Relaxed structures: P3121 BaZnO2(0001) on Pn-3m Cu2O(111)

2 cells of BaZnO2(0001) on 2 of Cu2O(111), with [11-20] along [10-1]; the film is strained by +2.3% and +2.3% in the plane and −2.1% along its normal. The learned potential PET-MAD placed the film on the substrate, for up to three pairs of terminations. DFT then relaxed up to 6 Å on each side of the interface, with the rest of the substrate held and the rest of the film rigid, and the same atoms of each slab alone.

The interface (18 Ba, 72 Cu, 72 O and 18 Zn atoms), relaxed in r2SCAN+rVV10:
180
Lattice="5.996 0 0 0 10.3853 0 0 0 53.76" pbc="T T F"
O 2.999 1.243 6.632
O 0.001 6.436 6.632
Cu 1.519 0.443 7.286
Cu 4.487 0.474 7.302
Cu 2.973 2.923 7.298
Cu 4.517 5.636 7.286
Cu 1.489 5.667 7.302
Cu 5.971 8.116 7.298
Cu 0.066 2.376 7.515
Cu 3.064 7.569 7.515
O 2.997 4.707 7.788
O 5.995 9.9 7.788
O 5.98 3.453 9.077
O 2.982 8.646 9.077
Cu 3.002 4.97 9.627
Cu 0.004 10.162 9.627
Cu 1.473 2.617 9.749
Cu 4.5 2.603 9.742
Cu 5.988 5.177 9.655
Cu 1.502 7.796 9.742
Cu 4.471 7.809 9.749
Cu 2.99 10.37 9.655
O 2.985 1.713 10.263
O 5.983 6.906 10.263
O 0 0 11.461
O 2.998 5.193 11.461
Cu 0 1.731 12.073
Cu 2.998 1.731 12.073
Cu 1.499 4.327 12.073
Cu 4.497 4.327 12.073
Cu 0 6.923 12.073
Cu 2.998 6.923 12.073
Cu 1.499 9.52 12.073
Cu 4.497 9.52 12.073
O 0 3.462 12.685
O 2.998 8.654 12.685
O 2.998 1.731 13.909
O 0 6.923 13.909
Cu 1.499 0.865 14.521
Cu 4.497 0.865 14.521
Cu 0 3.462 14.521
Cu 2.998 3.462 14.521
Cu 1.499 6.058 14.521
Cu 4.497 6.058 14.521
Cu 0 8.654 14.521
Cu 2.998 8.654 14.521
O 0 0 15.133
O 2.998 5.193 15.133
O 0 3.462 16.357
O 2.998 8.654 16.357
Cu 0 0 16.969
Cu 2.998 0 16.969
Cu 1.499 2.596 16.969
Cu 4.497 2.596 16.969
Cu 0 5.193 16.969
Cu 2.998 5.193 16.969
Cu 1.499 7.789 16.969
Cu 4.497 7.789 16.969
O 2.998 1.731 17.581
O 0 6.923 17.581
O 0 0 18.805
O 2.998 5.193 18.805
Cu 0 1.731 19.417
Cu 2.998 1.731 19.417
Cu 1.499 4.327 19.417
Cu 4.497 4.327 19.417
Cu 0 6.923 19.417
Cu 2.998 6.923 19.417
Cu 1.499 9.52 19.417
Cu 4.497 9.52 19.417
O 0 3.462 20.029
O 2.998 8.654 20.029
O 2.998 1.731 21.253
O 0 6.923 21.253
Cu 1.499 0.865 21.864
Cu 4.497 0.865 21.864
Cu 0 3.462 21.864
Cu 2.998 3.462 21.864
Cu 1.499 6.058 21.864
Cu 4.497 6.058 21.864
Cu 0 8.654 21.864
Cu 2.998 8.654 21.864
O 0 0 22.435
O 2.998 5.193 22.456
O 0.008 3.445 23.685
O 2.998 8.65 23.694
Cu 3.014 0.014 24.318
Cu 1.521 2.565 24.299
Cu 4.484 2.563 24.295
Cu 0.009 5.212 24.267
Cu 2.964 5.249 24.285
Cu 1.503 7.773 24.345
Cu 4.492 7.759 24.322
Cu 0.011 10.383 24.256
O 3 1.726 25.03
O 5.994 6.922 24.99
O 2.967 5.25 26.113
O 0.033 10.341 26.078
Cu 4.532 4.297 26.311
Cu 1.468 4.233 26.434
Cu 4.504 9.366 26.422
Cu 1.629 9.542 26.449
Cu 0.019 1.737 26.527
Cu 5.833 6.691 26.841
Cu 3.058 1.693 26.917
Cu 3.071 6.965 26.914
O 5.958 3.45 27.105
O 3.018 8.798 27.368
O 5.838 6.343 28.638
Zn 1.389 5.126 28.703
Zn 3.9 10.115 28.688
O 3.28 1.489 28.757
O 2.784 6.331 29.108
Ba 4.587 3.86 29.453
Ba 1.236 8.536 29.601
O 1.215 3.663 29.928
O 4.565 8.932 29.936
Zn 4.42 6.976 29.954
Zn 2.111 2.047 30.403
O 1.505 0.472 31.281
O 4.592 5.722 31.426
Ba 4.848 0.335 31.78
O 3.669 2.712 31.774
Ba 1.833 5.498 31.776
O 0.883 7.843 32.005
Zn 4.624 4.188 32.689
Zn 1.663 9.399 32.712
O 0.404 4.208 33.51
O 3.402 9.401 33.51
Ba 1.951 2.01 33.819
Ba 4.949 7.203 33.819
O 3.4 5.002 34.121
O 0.402 10.194 34.121
Zn 1.632 5.007 34.904
Zn 4.63 10.2 34.904
O 3.732 1.31 35.737
O 0.734 6.502 35.737
Ba 4.861 3.766 36.015
Ba 1.863 8.959 36.015
O 1.514 3.508 36.268
O 4.512 8.701 36.268
Zn 2.397 2.01 37.096
Zn 5.395 7.203 37.096
O 1.51 0.511 37.917
O 4.508 5.704 37.917
Ba 4.863 0.256 38.175
Ba 1.865 5.449 38.175
O 3.731 2.71 38.459
O 0.733 7.902 38.459
Zn 4.63 4.207 39.287
Zn 1.632 9.4 39.287
O 0.404 4.208 40.067
O 3.402 9.401 40.067
Ba 1.951 2.01 40.376
Ba 4.949 7.203 40.376
O 3.4 5.002 40.678
O 0.402 10.194 40.678
Zn 1.632 5.007 41.462
Zn 4.63 10.2 41.462
O 3.808 1.358 42.288
O 0.705 6.462 42.307
Ba 4.904 3.758 42.472
Ba 1.848 8.916 42.588
O 1.584 3.51 42.81
O 4.521 8.643 42.758
Zn 2.459 2.011 43.653
Zn 5.316 7.14 43.701
O 1.593 0.503 44.467
O 4.524 5.543 44.488
Ba 1.891 5.451 44.728
Ba 4.854 0.124 44.764
O 0.666 7.846 44.967
O 3.637 2.681 45.197
Zn 4.924 3.985 45.62
Zn 1.717 9.304 45.812
O 3.491 8.841 46.127
O 0.555 3.996 46.442
Ba 1.698 1.86 46.856
O 0.407 10.026 47.034
Ba 5.3 7.796 47.145

The strained slab of P3121 BaZnO2(0001) alone (18 Ba, 36 O and 18 Zn atoms), relaxed in r2SCAN+rVV10:
72
Lattice="5.996 0 0 0 10.3853 0 0 0 32" pbc="T T F"
O 5.854 6.323 6.781
O 3.397 1.658 6.894
Zn 1.352 5.226 6.878
Zn 3.937 0.013 6.982
O 2.784 6.329 7.308
Ba 4.545 3.969 7.468
Ba 1.253 8.442 7.522
O 4.541 8.946 7.772
O 1.175 3.616 7.867
Zn 4.475 6.958 8.002
Zn 2.171 2.074 8.465
O 1.503 0.516 9.363
O 4.556 5.757 9.555
Ba 4.908 0.35 9.886
O 3.679 2.724 9.853
Ba 1.821 5.528 9.86
O 0.832 7.906 9.95
Zn 1.684 9.397 10.723
Zn 4.621 4.19 10.756
O 0.399 4.2 11.575
O 3.397 9.393 11.575
Ba 1.946 2.003 11.884
Ba 4.944 7.195 11.884
O 3.395 4.994 12.186
O 0.397 10.187 12.186
Zn 1.627 4.999 12.97
Zn 4.625 10.192 12.97
O 3.727 1.302 13.803
O 0.729 6.495 13.803
Ba 4.856 3.758 14.08
Ba 1.858 8.951 14.08
O 1.509 3.501 14.333
O 4.507 8.693 14.333
Zn 2.392 2.003 15.161
Zn 5.39 7.195 15.161
O 1.505 0.503 15.982
O 4.503 5.696 15.982
Ba 4.858 0.248 16.241
Ba 1.86 5.441 16.241
O 3.726 2.702 16.524
O 0.728 7.895 16.524
Zn 4.625 4.199 17.352
Zn 1.627 9.392 17.352
O 0.399 4.2 18.133
O 3.397 9.393 18.133
Ba 1.946 2.003 18.441
Ba 4.944 7.195 18.441
O 3.395 4.994 18.744
O 0.397 10.187 18.744
Zn 1.627 4.999 19.527
Zn 4.625 10.192 19.527
O 3.803 1.35 20.353
O 0.7 6.454 20.372
Ba 4.899 3.75 20.537
Ba 1.843 8.908 20.653
O 4.516 8.635 20.824
O 1.579 3.502 20.875
Zn 2.454 2.003 21.718
Zn 5.311 7.133 21.767
O 1.588 0.496 22.532
O 4.519 5.535 22.553
Ba 4.848 0.116 22.83
Ba 1.886 5.443 22.794
O 0.661 7.838 23.032
O 3.632 2.673 23.262
Zn 4.919 3.977 23.685
Zn 1.712 9.296 23.878
O 3.486 8.834 24.193
O 0.55 3.988 24.507
Ba 1.693 1.852 24.921
O 0.402 10.018 25.099
Ba 5.295 7.788 25.21

The interface (18 Ba, 72 Cu, 72 O and 18 Zn atoms), relaxed in r2SCAN+rVV10:
180
Lattice="5.996 0 0 0 10.3853 0 0 0 56" pbc="T T F"
O 2.999 1.243 7.498
O 0.001 6.436 7.498
Cu 1.519 0.443 8.152
Cu 4.487 0.474 8.169
Cu 2.973 2.923 8.164
Cu 4.517 5.636 8.152
Cu 1.489 5.667 8.169
Cu 5.971 8.116 8.164
Cu 0.066 2.376 8.381
Cu 3.064 7.569 8.381
O 2.997 4.707 8.655
O 5.995 9.9 8.655
O 5.98 3.453 9.944
O 2.982 8.646 9.944
Cu 3.002 4.97 10.493
Cu 5.988 5.177 10.522
Cu 0.004 10.162 10.493
Cu 2.99 10.37 10.522
Cu 1.473 2.617 10.616
Cu 4.5 2.603 10.609
Cu 1.502 7.796 10.609
Cu 4.471 7.809 10.616
O 2.985 1.713 11.13
O 5.983 6.906 11.13
O 0 0 12.328
O 2.998 5.193 12.328
Cu 0 1.731 12.94
Cu 2.998 1.731 12.94
Cu 1.499 4.327 12.94
Cu 4.497 4.327 12.94
Cu 0 6.923 12.94
Cu 2.998 6.923 12.94
Cu 1.499 9.52 12.94
Cu 4.497 9.52 12.94
O 0 3.462 13.552
O 2.998 8.654 13.552
O 2.998 1.731 14.776
O 0 6.923 14.776
Cu 1.499 0.865 15.388
Cu 4.497 0.865 15.388
Cu 0 3.462 15.388
Cu 2.998 3.462 15.388
Cu 1.499 6.058 15.388
Cu 4.497 6.058 15.388
Cu 0 8.654 15.388
Cu 2.998 8.654 15.388
O 0 0 15.999
O 2.998 5.193 15.999
O 0 3.462 17.224
O 2.998 8.654 17.224
Cu 0 0 17.835
Cu 2.998 0 17.835
Cu 1.499 2.596 17.835
Cu 4.497 2.596 17.835
Cu 0 5.193 17.835
Cu 2.998 5.193 17.835
Cu 1.499 7.789 17.835
Cu 4.497 7.789 17.835
O 2.998 1.731 18.447
O 0 6.923 18.447
O 0 0 19.671
O 2.998 5.193 19.671
Cu 0 1.731 20.283
Cu 2.998 1.731 20.283
Cu 1.499 4.327 20.283
Cu 4.497 4.327 20.283
Cu 0 6.923 20.283
Cu 2.998 6.923 20.283
Cu 1.499 9.52 20.283
Cu 4.497 9.52 20.283
O 0 3.462 20.895
O 2.998 8.654 20.895
O 2.998 1.731 22.119
O 0 6.923 22.119
Cu 1.499 0.865 22.731
Cu 4.497 0.865 22.731
Cu 0 3.462 22.731
Cu 2.998 3.462 22.731
Cu 1.499 6.058 22.731
Cu 4.497 6.058 22.731
Cu 0 8.654 22.731
Cu 2.998 8.654 22.731
O 0 -0.001 23.351
O 2.998 5.192 23.365
O 0.004 3.481 24.545
O 2.995 8.639 24.543
Cu 2.984 0.002 25.145
Cu 1.524 2.611 25.086
Cu 4.507 7.702 25.058
Cu 0.011 0.085 25.193
Cu 4.495 2.635 25.164
Cu 0.003 5.181 25.219
Cu 2.996 5.272 25.214
Cu 1.495 7.773 25.157
O 3.003 1.747 25.739
O 0.008 6.908 25.79
Cu 4.45 9.275 26.906
O 5.992 0.195 27.021
O 2.986 5.364 27.056
Cu 0.174 2.079 27.266
Cu 1.565 9.641 27.442
Cu 2.811 2.304 27.502
Cu 4.548 4.433 27.528
Cu 1.399 4.533 27.585
Cu 2.963 7.148 27.551
Cu 0 7.378 27.587
O 3.045 8.859 28.24
O 5.989 3.598 28.37
O 5.903 8.116 29.226
Ba 4.492 0.49 29.322
O 2.942 2.57 29.3
Zn 4.288 7.696 30.029
Zn 1.2 2.75 30.052
O 0.39 1.161 30.854
O 3.28 6.457 30.93
Ba 4.353 4.048 31.009
Ba 1.456 8.969 31.076
O 0.956 4.106 31.422
O 4.13 9.322 31.377
Zn 1.842 5.665 32.073
Zn 5.03 0.453 32.272
O 4.096 1.997 32.935
O 1.022 7.165 32.983
Ba 1.434 2.259 33.274
Ba 4.365 7.379 33.307
O 3.223 4.943 33.49
O 0.325 10.189 33.59
Zn 4.171 3.471 34.326
Zn 1.155 8.639 34.366
O 5.921 3.455 35.143
O 2.923 8.648 35.143
Ba 4.47 0.46 35.452
Ba 1.472 5.653 35.452
O 2.921 2.661 35.754
O 5.919 7.854 35.754
Zn 1.152 2.656 36.538
Zn 4.15 7.849 36.538
O 0.255 1.161 37.37
O 3.253 6.354 37.37
Ba 4.381 3.897 37.648
Ba 1.383 9.09 37.648
O 1.034 4.155 37.901
O 4.032 9.348 37.901
Zn 4.915 0.46 38.729
Zn 1.917 5.653 38.729
O 4.029 1.96 39.55
O 1.031 7.152 39.55
Ba 1.386 2.215 39.808
Ba 4.384 7.407 39.808
O 3.251 4.953 40.092
O 0.253 10.146 40.092
Zn 4.151 3.456 40.92
Zn 1.153 8.649 40.92
O 5.921 3.455 41.7
O 2.923 8.648 41.7
Ba 4.47 0.46 42.009
Ba 1.472 5.653 42.009
O 2.921 2.661 42.312
O 5.919 7.854 42.312
Zn 1.152 2.656 43.095
Zn 4.15 7.849 43.095
O 0.29 1.138 43.895
O 3.246 6.386 43.966
Ba 4.411 3.963 44.097
Ba 1.387 9.094 44.162
O 1.093 4.159 44.407
O 4.077 9.39 44.469
Zn 1.899 5.652 45.315
Zn 4.969 0.507 45.363
O 4.149 2.121 46.031
O 0.964 7.084 46.175
Ba 1.482 2.252 46.383
Ba 4.415 7.521 46.368
O 0.446 10.108 46.513
O 3.234 4.904 46.703
Zn 4.587 3.636 47.177
Zn 1.49 8.893 47.359
O 0.226 3.894 47.912
O 2.787 8.053 48.254
Ba 1.697 5.774 48.516

The strained slab of P3121 BaZnO2(0001) alone (18 Ba, 36 O and 18 Zn atoms), relaxed in r2SCAN+rVV10:
72
Lattice="5.996 0 0 0 10.3853 0 0 0 33.6" pbc="T T F"
Ba 4.729 0.368 6.977
O 5.752 8.455 7.238
O 3.231 2.224 7.591
Zn 4.457 7.625 8.148
Zn 1.594 2.466 8.335
O 0.247 1.194 8.808
O 3.448 6.382 9.002
Ba 4.482 3.853 9.148
Ba 1.403 8.982 9.152
O 3.964 9.399 9.333
O 1.154 3.973 9.495
Zn 1.964 5.603 10.142
Zn 4.887 0.461 10.2
O 1.067 7.109 11.027
O 4.095 1.971 11.102
Ba 1.406 2.157 11.432
Ba 4.373 7.421 11.352
O 0.246 10.106 11.543
O 3.273 4.99 11.619
Zn 4.157 3.488 12.419
Zn 1.153 8.623 12.402
O 5.917 3.459 13.207
O 2.919 8.652 13.207
Ba 4.466 0.464 13.516
Ba 1.468 5.657 13.516
O 2.917 2.665 13.818
O 5.915 7.858 13.818
Zn 1.148 2.66 14.602
Zn 4.146 7.853 14.602
O 0.251 1.165 15.435
O 3.249 6.357 15.435
Ba 4.377 3.901 15.712
Ba 1.379 9.094 15.712
O 1.03 4.159 15.966
O 4.028 9.351 15.966
Zn 4.911 0.464 16.793
Zn 1.913 5.657 16.793
O 4.025 1.964 17.614
O 1.027 7.156 17.614
Ba 1.382 2.219 17.873
Ba 4.38 7.411 17.873
O 3.247 4.957 18.156
O 0.249 10.15 18.156
Zn 4.147 3.46 18.984
Zn 1.149 8.652 18.984
O 5.917 3.459 19.765
O 2.919 8.652 19.765
Ba 4.466 0.464 20.073
Ba 1.468 5.657 20.073
O 2.917 2.665 20.376
O 5.915 7.858 20.376
Zn 1.148 2.66 21.159
Zn 4.146 7.853 21.159
O 0.286 1.142 21.96
O 3.242 6.39 22.03
Ba 4.407 3.967 22.162
Ba 1.383 9.098 22.226
O 1.089 4.163 22.471
O 4.073 9.393 22.533
Zn 4.965 0.511 23.427
Zn 1.895 5.655 23.379
O 4.145 2.125 24.095
O 0.96 7.088 24.239
Ba 1.478 2.256 24.447
Ba 4.411 7.525 24.433
O 0.442 10.112 24.578
O 3.229 4.908 24.767
Zn 4.583 3.64 25.241
Zn 1.486 8.897 25.423
O 0.222 3.898 25.976
O 2.782 8.056 26.318
Ba 1.693 5.778 26.58

The interface (18 Ba, 72 Cu, 72 O and 18 Zn atoms), relaxed in r2SCAN+rVV10:
180
Lattice="5.996 0 0 0 10.3853 0 0 0 53.76" pbc="T T F"
O 2.999 1.243 6.85
O 0.001 6.436 6.85
Cu 1.519 0.443 7.504
Cu 4.487 0.474 7.521
Cu 2.973 2.923 7.516
Cu 4.517 5.636 7.504
Cu 1.489 5.667 7.521
Cu 5.971 8.116 7.516
Cu 0.066 2.376 7.733
Cu 3.064 7.569 7.733
O 2.997 4.707 8.006
O 5.995 9.9 8.006
O 5.98 3.453 9.296
O 2.982 8.646 9.296
Cu 3.002 4.97 9.845
Cu 0.004 10.162 9.845
Cu 5.988 5.177 9.874
Cu 2.99 10.37 9.874
Cu 1.473 2.617 9.968
Cu 4.5 2.603 9.961
Cu 1.502 7.796 9.961
Cu 4.471 7.809 9.968
O 2.985 1.713 10.481
O 5.983 6.906 10.481
O 0 0 11.679
O 2.998 5.193 11.679
Cu 0 1.731 12.291
Cu 2.998 1.731 12.291
Cu 1.499 4.327 12.291
Cu 4.497 4.327 12.291
Cu 0 6.923 12.291
Cu 2.998 6.923 12.291
Cu 1.499 9.52 12.291
Cu 4.497 9.52 12.291
O 0 3.462 12.903
O 2.998 8.654 12.903
O 2.998 1.731 14.127
O 0 6.923 14.127
Cu 1.499 0.865 14.739
Cu 4.497 0.865 14.739
Cu 0 3.462 14.739
Cu 2.998 3.462 14.739
Cu 1.499 6.058 14.739
Cu 4.497 6.058 14.739
Cu 0 8.654 14.739
Cu 2.998 8.654 14.739
O 0 0 15.351
O 2.998 5.193 15.351
O 0 3.462 16.575
O 2.998 8.654 16.575
Cu 0 0 17.187
Cu 2.998 0 17.187
Cu 1.499 2.596 17.187
Cu 4.497 2.596 17.187
Cu 0 5.193 17.187
Cu 2.998 5.193 17.187
Cu 1.499 7.789 17.187
Cu 4.497 7.789 17.187
O 2.998 1.731 17.799
O 0 6.923 17.799
O 0 0 19.023
O 2.998 5.193 19.023
Cu 0 1.731 19.635
Cu 2.998 1.731 19.635
Cu 1.499 4.327 19.635
Cu 4.497 4.327 19.635
Cu 0 6.923 19.635
Cu 2.998 6.923 19.635
Cu 1.499 9.52 19.635
Cu 4.497 9.52 19.635
O 0 3.462 20.247
O 2.998 8.654 20.247
O 2.998 1.731 21.471
O 0 6.923 21.471
Cu 1.499 0.865 22.083
Cu 4.497 0.865 22.083
Cu 0 3.462 22.083
Cu 2.998 3.462 22.083
Cu 1.499 6.058 22.083
Cu 4.497 6.058 22.083
Cu 0 8.654 22.083
Cu 2.998 8.654 22.083
O 2.999 5.194 22.683
O 0.001 10.383 22.7
O 0.028 3.444 23.895
O 3.001 8.631 23.897
Cu 3.09 0.043 24.396
Cu 5.89 0.057 24.541
Cu 4.5 2.539 24.472
Cu 1.535 2.574 24.52
Cu 0.067 5.233 24.452
Cu 2.924 5.178 24.521
Cu 1.508 7.725 24.572
Cu 4.476 7.734 24.58
O 3.012 1.718 25.22
O 5.983 6.904 25.26
Cu 4.669 4.303 26.235
Cu 1.665 9.701 26.237
O 2.9 5.052 26.343
O 5.925 0.053 26.401
Cu 4.348 9.565 26.724
Cu 1.284 4.253 26.756
Cu 2.825 6.891 26.849
Cu 5.868 1.81 26.927
Cu 2.675 1.685 27.09
Cu 5.514 6.724 27.085
O 2.867 8.727 27.277
O 5.812 3.505 27.554
O 2.14 6.382 28.83
O 2.46 1.814 28.929
O 5.255 6.8 28.925
Ba 0.922 8.84 28.94
Ba 3.72 4.244 28.993
Zn 0.782 2.017 29.753
Zn 3.595 7.208 29.775
O 5.694 3.229 30.701
O 2.877 8.671 30.789
Ba 3.854 0.68 30.868
Ba 0.784 5.752 30.86
O 0.53 0.355 30.957
O 3.594 5.59 31.306
Zn 1.379 9.294 32.01
Zn 4.403 4.061 32.119
O 3.472 2.521 32.801
O 0.488 7.751 32.777
Ba 0.827 2.234 33.098
Ba 3.806 7.505 33.091
O 2.6 10.008 33.394
O 5.761 4.656 33.465
Zn 3.568 1.071 34.202
Zn 0.57 6.264 34.202
O 5.338 1.072 34.983
O 2.34 6.264 34.983
Ba 3.887 4.067 35.292
Ba 0.889 9.259 35.292
O 2.338 1.866 35.594
O 5.336 7.058 35.594
Zn 0.57 1.871 36.377
Zn 3.568 7.063 36.377
O 5.668 3.366 37.21
O 2.67 8.559 37.21
Ba 3.799 0.63 37.488
Ba 0.801 5.823 37.488
O 0.452 0.372 37.741
O 3.45 5.565 37.741
Zn 4.333 4.067 38.569
Zn 1.335 9.259 38.569
O 3.446 2.567 39.39
O 0.448 7.76 39.39
Ba 0.803 2.312 39.648
Ba 3.801 7.505 39.648
O 5.667 4.766 39.932
O 2.669 9.959 39.932
Zn 3.568 1.071 40.76
Zn 0.57 6.264 40.76
O 5.338 1.072 41.54
O 2.34 6.264 41.54
Ba 3.887 4.067 41.849
Ba 0.889 9.259 41.849
O 2.338 1.866 42.151
O 5.336 7.058 42.151
Zn 0.566 1.871 42.971
Zn 3.622 7.051 43.006
Ba 0.854 5.701 43.848
O 2.816 8.563 43.767
Ba 3.767 0.534 43.878
O 5.619 3.337 43.862
O 0.501 0.302 44.164
O 3.447 5.538 44.342
Zn 4.132 3.999 45.258
Zn 0.44 9.508 45.736
O 3.114 2.475 45.858
O 0.495 7.53 45.974
Ba 3.213 8.03 46.225
Ba 0.505 2.104 46.266
O 4.753 10.138 46.448
Zn 5.899 6.063 46.743
Zn 3.322 0.87 46.842
O 5.369 4.414 46.8
O 1.834 10.141 46.929

The strained slab of P3121 BaZnO2(0001) alone (18 Ba, 36 O and 18 Zn atoms), relaxed in r2SCAN+rVV10:
72
Lattice="5.996 0 0 0 10.3853 0 0 0 32" pbc="T T F"
Ba 1.243 8.659 6.808
O 2.332 6.408 6.915
Ba 3.659 4.234 7.096
O 2.501 2.07 7.47
O 5.433 7.59 7.793
Zn 3.65 7.167 8.13
Zn 0.873 2.095 8.302
O 5.582 3.396 8.75
O 2.607 8.629 8.962
Ba 3.83 0.632 9.221
Ba 0.795 5.932 9.184
O 0.476 0.537 9.447
O 3.517 5.566 9.47
Zn 1.257 9.318 10.239
Zn 4.383 4.061 10.294
O 3.505 2.555 11.116
O 0.462 7.811 11.171
Ba 3.784 7.533 11.353
Ba 0.834 2.312 11.469
O 2.645 9.988 11.634
O 5.723 4.716 11.659
Zn 3.566 1.069 12.48
Zn 0.568 6.261 12.48
O 5.336 1.069 13.26
O 2.338 6.262 13.26
Ba 3.885 4.064 13.569
Ba 0.887 9.257 13.569
O 2.336 1.863 13.871
O 5.334 7.056 13.871
Zn 0.568 1.868 14.655
Zn 3.566 7.061 14.655
O 5.666 3.364 15.488
O 2.668 8.556 15.488
Ba 3.797 0.627 15.765
Ba 0.799 5.82 15.765
O 0.45 0.369 16.018
O 3.448 5.562 16.018
Zn 4.331 4.064 16.846
Zn 1.333 9.257 16.846
O 3.444 2.565 17.667
O 0.446 7.757 17.667
Ba 0.801 2.31 17.926
Ba 3.799 7.502 17.926
O 5.665 4.764 18.209
O 2.667 9.956 18.209
Zn 3.566 1.069 19.037
Zn 0.568 6.261 19.037
O 5.336 1.069 19.818
O 2.338 6.262 19.818
Ba 3.885 4.064 20.127
Ba 0.887 9.257 20.127
O 2.336 1.863 20.429
O 5.334 7.056 20.429
Zn 0.564 1.868 21.248
Zn 3.62 7.049 21.284
O 2.813 8.56 22.044
O 5.617 3.334 22.139
Ba 0.852 5.699 22.125
Ba 3.765 0.532 22.156
O 0.499 0.3 22.442
O 3.445 5.535 22.62
Zn 4.13 3.996 23.535
Zn 0.438 9.506 24.014
O 3.112 2.472 24.135
O 0.492 7.528 24.251
Ba 0.503 2.101 24.543
Ba 3.211 8.028 24.503
O 4.75 10.135 24.725
Zn 5.897 6.061 25.02
Zn 3.32 0.868 25.119
O 5.367 4.412 25.077
O 1.832 10.139 25.207
